Relaxed structures: Fm-3m TiN(100) on P-3m1 Ta2C(10-10)

5 cells of TiN(100) on 3 of Ta2C(10-10), with [011] along [1-210]; the film is strained by +3.7% and −1.1% in the plane and −0.3% along its normal. The learned potential PET-MAD placed the film on the substrate, for up to three pairs of terminations. DFT then relaxed up to 6 Å on each side of the interface, with the rest of the substrate held and the rest of the film rigid, and the same atoms of each slab alone.

The interface (15 C, 30 N, 30 Ta and 30 Ti atoms), relaxed in r2SCAN+rVV10:
105
Lattice="3.1026 0 0 0 14.8055 0 0 0 38.4" pbc="T T F"
Ta 1.554 1.325 6.852
Ta 1.554 6.26 6.852
Ta 1.554 11.195 6.852
C 0.001 0.079 7.432
C 0.001 5.014 7.432
C 0.001 9.949 7.432
Ta 1.55 3.771 8.334
Ta 1.55 8.706 8.334
Ta 1.55 13.641 8.334
Ta 3.101 1.305 9.364
Ta 3.101 6.24 9.364
Ta 3.101 11.175 9.364
C 1.551 4.931 10.177
C 1.551 9.866 10.177
C 1.551 14.802 10.177
Ta 3.101 3.688 11.064
Ta 3.101 8.623 11.064
Ta 3.101 13.559 11.064
Ta 1.551 1.252 11.991
Ta 1.551 6.187 11.991
Ta 1.551 11.123 11.991
C 0 0 12.887
C 0 4.935 12.887
C 0 9.87 12.887
Ta 1.551 3.683 13.783
Ta 1.551 8.618 13.783
Ta 1.551 13.553 13.783
Ta 0 1.248 14.697
Ta 0 6.171 14.712
Ta 0 11.114 14.709
C 1.552 0.002 15.584
C 1.552 4.924 15.593
C 1.552 9.872 15.594
Ta 0 8.575 16.407
Ta 0 13.51 16.426
Ta 0 3.662 16.477
Ta 1.552 1.2 17.389
Ta 1.552 6.143 17.449
Ta 1.552 11.028 17.45
C 0 0.044 18.34
C 0.001 9.809 18.308
C 0 4.958 18.353
Ta 1.552 8.484 18.994
Ta 1.552 13.576 19.001
Ta 1.552 3.657 19.081
Ti 0.001 6.185 20.363
Ti 0.001 0.484 20.928
N 1.552 2.008 20.906
N 1.552 4.805 20.985
N 1.552 7.756 20.98
N 1.552 13.716 21.044
N 1.552 10.717 21.061
Ti 0.001 12.114 21.127
Ti 0.001 9.309 21.19
Ti 0.001 3.351 21.296
N 0.001 0.411 23.062
Ti 1.552 1.864 23.146
N 0.001 6.309 23.144
Ti 1.552 7.716 23.076
N 0.001 12.24 23.144
Ti 1.552 13.751 23.069
N 0.001 3.378 23.237
Ti 1.552 4.897 23.167
N 0.001 9.244 23.173
Ti 1.552 10.741 23.184
Ti 0.001 0.411 25.225
Ti 0.001 3.355 25.24
N 1.552 7.789 25.237
Ti 0.001 9.277 25.225
Ti 0.001 12.232 25.228
N 1.552 13.726 25.232
N 1.553 1.867 25.253
N 1.552 4.85 25.26
Ti 0.001 6.314 25.263
N 1.552 10.76 25.265
N 0.003 0.396 27.33
N 0.003 3.357 27.33
N 0.003 6.318 27.33
N 0.003 9.279 27.33
N 0.003 12.241 27.33
Ti 1.551 1.878 27.355
Ti 1.551 4.839 27.355
Ti 1.551 7.8 27.355
Ti 1.551 10.761 27.355
Ti 1.551 13.722 27.355
Ti 0.001 0.396 29.428
N 1.555 1.876 29.448
Ti 0.001 3.357 29.428
N 1.555 4.837 29.448
Ti 0.001 6.318 29.428
N 1.555 7.798 29.448
Ti 0.001 9.279 29.428
N 1.555 10.76 29.448
Ti 0.001 12.24 29.428
N 1.555 13.721 29.448
Ti 1.555 1.876 31.416
Ti 1.555 4.837 31.416
Ti 1.555 7.798 31.416
Ti 1.555 10.759 31.416
Ti 1.555 13.72 31.416
N 0.006 0.397 31.583
N 0.006 3.358 31.583
N 0.006 6.319 31.583
N 0.006 9.28 31.583
N 0.006 12.241 31.583

The strained slab of Fm-3m TiN(100) alone (30 N and 30 Ti atoms), relaxed in r2SCAN+rVV10:
60
Lattice="3.1026 0 0 0 14.8055 0 0 0 24" pbc="T T F"
N 1.552 1.913 6.718
N 1.553 4.874 6.718
N 1.552 7.835 6.718
N 1.552 10.796 6.718
N 1.552 13.757 6.718
Ti 0 0.432 6.88
Ti 0.002 3.393 6.88
Ti 0.001 6.355 6.88
Ti 0.001 9.315 6.88
Ti 0.002 12.277 6.88
N 0.001 0.432 8.843
N 0.001 3.394 8.843
N 0.001 6.355 8.843
N 0.001 9.316 8.843
N 0.001 12.277 8.843
Ti 1.553 1.914 8.879
Ti 1.552 4.874 8.879
Ti 1.552 7.835 8.879
Ti 1.553 10.797 8.879
Ti 1.552 13.757 8.879
Ti 0.001 0.433 10.932
Ti 0.001 3.394 10.932
Ti 0.001 6.355 10.932
Ti 0.001 9.316 10.932
Ti 0.001 12.277 10.933
N 1.553 1.913 10.978
N 1.553 4.874 10.978
N 1.553 7.835 10.978
N 1.553 10.796 10.978
N 1.553 13.758 10.978
N 0.003 0.432 13.039
N 0.003 3.394 13.039
N 0.003 6.355 13.039
N 0.003 9.316 13.039
N 0.003 12.277 13.039
Ti 1.551 1.914 13.065
Ti 1.551 4.875 13.065
Ti 1.551 7.836 13.065
Ti 1.551 10.797 13.065
Ti 1.551 13.758 13.065
Ti 0.001 0.432 15.138
Ti 0.001 3.393 15.138
Ti 0.001 6.354 15.138
Ti 0.001 9.315 15.138
Ti 0.001 12.276 15.138
N 1.555 1.913 15.158
N 1.555 4.874 15.158
N 1.555 7.835 15.158
N 1.555 10.796 15.158
N 1.555 13.757 15.158
Ti 1.555 1.912 17.125
Ti 1.555 4.873 17.125
Ti 1.555 7.834 17.125
Ti 1.555 10.795 17.125
Ti 1.555 13.756 17.125
N 0.006 0.433 17.292
N 0.006 3.394 17.292
N 0.006 6.355 17.292
N 0.006 9.316 17.292
N 0.006 12.277 17.292

The interface (15 C, 30 N, 30 Ta and 30 Ti atoms), relaxed in r2SCAN+rVV10:
105
Lattice="3.1026 0 0 0 14.8055 0 0 0 38.4" pbc="T T F"
C 1.55 4.803 6.695
C 1.55 9.738 6.695
C 1.55 14.673 6.695
Ta 3.1 3.725 7.409
Ta 3.1 8.661 7.409
Ta 3.1 13.596 7.409
Ta 1.549 1.2 8.258
Ta 1.549 6.135 8.258
Ta 1.549 11.07 8.258
C 3.101 4.919 9.193
C 3.101 9.854 9.193
C 3.101 14.79 9.193
Ta 1.549 3.669 10.142
Ta 1.549 8.604 10.142
Ta 1.549 13.539 10.142
Ta 3.102 1.255 10.988
Ta 3.102 6.19 10.988
Ta 3.102 11.125 10.988
C 1.551 0 11.892
C 1.551 4.935 11.892
C 1.551 9.87 11.892
Ta 0 3.683 12.787
Ta 0 8.618 12.787
Ta 0 13.553 12.787
Ta 1.551 1.252 13.683
Ta 1.551 6.187 13.683
Ta 1.551 11.123 13.683
C 0 0.016 14.555
C 0 4.941 14.591
C 0 9.857 14.583
Ta 1.551 13.549 15.402
Ta 1.551 3.691 15.483
Ta 1.551 8.62 15.507
Ta 0 1.267 16.347
Ta 0 6.15 16.424
Ta 0 11.102 16.375
C 1.551 14.798 17.173
C 1.551 4.865 17.333
C 1.551 9.907 17.369
Ta 0 13.54 17.983
Ta 3.102 3.585 18.195
Ta 0 8.636 18.19
Ta 1.551 11.451 19.037
Ta 1.551 1.018 19.062
Ta 1.551 6.229 19.067
Ti 3.102 13.617 20.934
N 1.551 0.388 21.086
N 1.551 12.055 21.086
N 1.551 3.288 21.223
Ti 3.102 4.703 21.243
N 1.551 6.222 21.16
Ti 0 1.918 21.334
Ti 3.102 7.738 21.252
N 1.551 9.147 21.254
Ti 3.102 10.521 21.292
N 0 13.617 23.148
Ti 1.551 0.257 23.209
Ti 1.551 12.178 23.194
N 3.102 1.777 23.314
Ti 1.551 3.276 23.329
N 3.102 4.75 23.292
Ti 1.551 6.225 23.268
N 3.102 7.689 23.296
Ti 1.551 9.162 23.328
N 3.102 10.665 23.297
N 1.551 0.283 25.359
Ti 0 1.764 25.361
N 1.551 3.256 25.412
Ti 0 4.725 25.38
N 1.551 6.219 25.39
Ti 0 7.712 25.381
N 1.551 9.182 25.413
Ti 0 10.677 25.362
N 1.551 12.151 25.354
Ti 0 13.614 25.361
Ti 1.55 0.296 27.485
N 0.002 1.776 27.459
Ti 1.55 3.257 27.485
N 0.002 4.737 27.459
Ti 1.55 6.218 27.485
N 0.002 7.698 27.459
Ti 1.55 9.18 27.485
N 0.002 10.659 27.459
Ti 1.55 12.141 27.485
N 0.002 13.62 27.459
N 1.553 0.295 29.577
Ti 0 1.775 29.558
N 1.553 3.256 29.577
Ti 0 4.736 29.558
N 1.553 6.217 29.577
Ti 0 7.697 29.558
N 1.553 9.178 29.577
Ti 0 10.659 29.558
N 1.553 12.139 29.577
Ti 0 13.62 29.558
Ti 1.553 0.294 31.545
Ti 1.553 3.255 31.545
Ti 1.553 6.216 31.545
Ti 1.553 9.178 31.545
Ti 1.553 12.139 31.545
N 0.004 1.777 31.712
N 0.004 4.738 31.712
N 0.004 7.699 31.712
N 0.004 10.66 31.712
N 0.004 13.621 31.712

The interface (15 C, 30 N, 30 Ta and 30 Ti atoms), relaxed in r2SCAN+rVV10:
105
Lattice="3.1026 0 0 0 14.8055 0 0 0 38.4" pbc="T T F"
Ta 3.1 3.715 6.866
Ta 3.1 8.65 6.866
Ta 3.1 13.585 6.866
Ta 1.551 1.321 7.685
Ta 1.551 6.256 7.685
Ta 1.551 11.191 7.685
C 3.102 0.042 8.56
C 3.102 4.978 8.56
C 3.102 9.913 8.56
Ta 1.552 3.701 9.425
Ta 1.552 8.636 9.425
Ta 1.552 13.571 9.425
Ta 0.001 1.25 10.371
Ta 0.001 6.185 10.371
Ta 0.001 11.12 10.371
C 1.553 0.003 11.238
C 1.553 4.938 11.238
C 1.553 9.873 11.238
Ta 0 3.683 12.14
Ta 0 8.618 12.14
Ta 0 13.553 12.14
Ta 1.551 1.252 13.036
Ta 1.551 6.187 13.036
Ta 1.551 11.123 13.036
C 0 0 13.931
C 0 4.935 13.931
C 0 9.87 13.931
Ta 1.551 3.68 14.836
Ta 1.551 8.617 14.782
Ta 1.551 13.563 14.834
Ta 0 6.164 15.69
Ta 0 11.118 15.728
Ta 0 1.22 15.79
C 1.551 4.898 16.627
C 1.551 9.868 16.601
C 1.551 14.772 16.694
Ta 0 8.594 17.413
Ta 0 3.705 17.6
Ta 0 13.5 17.584
Ta 1.551 6.214 18.306
Ta 1.551 1.25 18.621
Ta 1.551 10.972 18.583
C 0 9.709 19.05
C 0 5.085 19.202
C 0 14.715 19.183
Ti 0 3.395 20.655
N 1.551 1.854 20.902
Ti 0 9.089 20.901
Ti 0 12.418 20.875
Ti 0 6.174 20.983
N 1.551 7.652 20.951
N 1.551 10.868 20.965
Ti 0 0.425 21.082
N 1.551 13.713 21.221
N 1.551 4.653 21.254
N 0 9.236 23.049
Ti 1.551 10.719 22.972
N 0 6.251 23.13
Ti 1.551 7.732 23.127
N 0 12.198 23.096
N 0 0.366 23.179
Ti 1.551 1.875 23.163
N 0 3.283 23.156
Ti 1.551 4.757 23.153
Ti 1.551 13.687 23.175
N 1.551 1.834 25.249
Ti 0 6.285 25.245
N 1.551 7.757 25.234
Ti 0 9.231 25.2
N 1.551 10.715 25.204
Ti 0 0.353 25.257
Ti 0 3.298 25.276
N 1.551 4.786 25.281
Ti 0 12.168 25.252
N 1.551 13.66 25.273
N 0.002 0.344 27.334
N 0.002 3.305 27.334
N 0.002 6.267 27.334
N 0.002 9.228 27.334
N 0.002 12.189 27.334
Ti 1.55 1.826 27.36
Ti 1.55 4.787 27.36
Ti 1.55 7.748 27.36
Ti 1.55 10.709 27.36
Ti 1.55 13.67 27.36
Ti 0 0.344 29.433
Ti 0 3.305 29.433
Ti 0 6.266 29.433
Ti 0 9.227 29.433
Ti 0 12.188 29.433
N 1.554 1.825 29.452
N 1.554 4.786 29.452
N 1.554 7.747 29.452
N 1.554 10.708 29.452
N 1.554 13.669 29.452
Ti 1.554 1.824 31.42
Ti 1.554 4.785 31.42
Ti 1.554 7.746 31.42
Ti 1.554 10.707 31.42
Ti 1.554 13.668 31.42
N 0.004 0.345 31.587
N 0.004 3.306 31.587
N 0.004 6.267 31.587
N 0.004 9.228 31.587
N 0.004 12.189 31.587
